Relaxed crystal structures

Ca10Al3Ti4Ta3Si10O50 (P-1), relaxed in r2SCAN:
{"group": "P-1", "cell": {"a": 5.409, "b": 7.037, "c": 24.905, "alpha": 84.65, "beta": 86.01, "gamma": 76.53}, "sites": [["Ca", "2i", 0.058, 0.9152, 0.1326], ["Ca", "2i", 0.1425, 0.4835, 0.266], ["Ca", "2i", 0.2638, 0.2863, 0.5348], ["Ca", "2i", 0.3363, 0.9059, 0.667], ["Ca", "2i", 0.457, 0.7134, 0.9324], ["Al", "1a", 0, 0, 0], ["Al", "2i", 0.3977, 0.8005, 0.7995], ["Ti", "2i", 0.1988, 0.9034, 0.3991], ["Ti", "2i", 0.2006, 0.401, 0.401], ["Ta", "1c", 0, 0.5, 0], ["Ta", "2i", 0.4009, 0.2988, 0.8005], ["Si", "2i", 0.0508, 0.3781, 0.1376], ["Si", "2i", 0.1523, 0.0199, 0.2634], ["Si", "2i", 0.2451, 0.788, 0.5357], ["Si", "2i", 0.353, 0.4145, 0.663], ["Si", "2i", 0.4495, 0.1774, 0.9378], ["O", "2i", 0.0316, 0.6565, 0.5364], ["O", "2i", 0.0402, 0.4384, 0.8234], ["O", "2i", 0.0839, 0.5656, 0.6486], ["O", "2i", 0.1003, 0.7423, 0.9872], ["O", "2i", 0.0992, 0.9213, 0.3241], ["O", "2i", 0.1057, 0.4758, 0.0765], ["O", "2i", 0.1016, 0.664, 0.4135], ["O", "2i", 0.117, 0.833, 0.7516], ["O", "2i", 0.158, 0.9615, 0.5772], ["O", "2i", 0.1715, 0.7432, 0.862], ["O", "2i", 0.2268, 0.0568, 0.9378], ["O", "2i", 0.2423, 0.8387, 0.2232], ["O", "2i", 0.2815, 0.9696, 0.0478], ["O", "2i", 0.2926, 0.3203, 0.7239], ["O", "2i", 0.3014, 0.1376, 0.3862], ["O", "2i", 0.3009, 0.8853, 0.4754], ["O", "2i", 0.2991, 0.0573, 0.8132], ["O", "2i", 0.3201, 0.2321, 0.1522], ["O", "2i", 0.3591, 0.3607, 0.9768], ["O", "2i", 0.3744, 0.1423, 0.2622], ["O", "2i", 0.4318, 0.4568, 0.3367], ["O", "2i", 0.4406, 0.2371, 0.6232], ["O", "2i", 0.4841, 0.3626, 0.4498], ["O", "2i", 0.4946, 0.724, 0.1232], ["O", "2i", 0.4971, 0.5425, 0.787]]}

NaBe4TaO7 (P63mc), relaxed in r2SCAN:
{"group": "P6_3mc", "cell": {"a": 5.443, "c": 8.895}, "sites": [["Ta", "2b", "1/3", "2/3", 0], ["Na", "2b", "1/3", "2/3", 0.6263], ["Be", "2a", 0, 0, 0.0639], ["Be", "6c", 0.1661, 0.8339, 0.3129], ["O", "2a", 0, 0, 0.3775], ["O", "6c", 0.4953, 0.5047, 0.3705], ["O", "6c", 0.1617, 0.8383, 0.1289]]}

HfTaSiBO8 (I-4m2), relaxed in r2SCAN:
{"group": "I-4m2", "cell": {"a": 6.39, "c": 5.758}, "sites": [["Ta", "2a", 0, 0, 0], ["Si", "2b", 0, 0, 0.5], ["Hf", "2c", 0, 0.5, 0.25], ["B", "2d", 0, 0.5, 0.75], ["O", "8i", 0.1822, 0, 0.6902], ["O", "8i", 0.3188, 0, 0.0819]]}

NaSrTaSiO6 (F-43m), relaxed in r2SCAN:
{"group": "F-43m", "cell": {"a": 7.547}, "sites": [["Ta", "4a", 0, 0, 0], ["Si", "4b", 0.5, 0.5, 0.5], ["Sr", "4c", 0.25, 0.25, 0.25], ["Na", "4d", 0.75, 0.75, 0.75], ["O", "24f", 0.262, 0, 0]]}
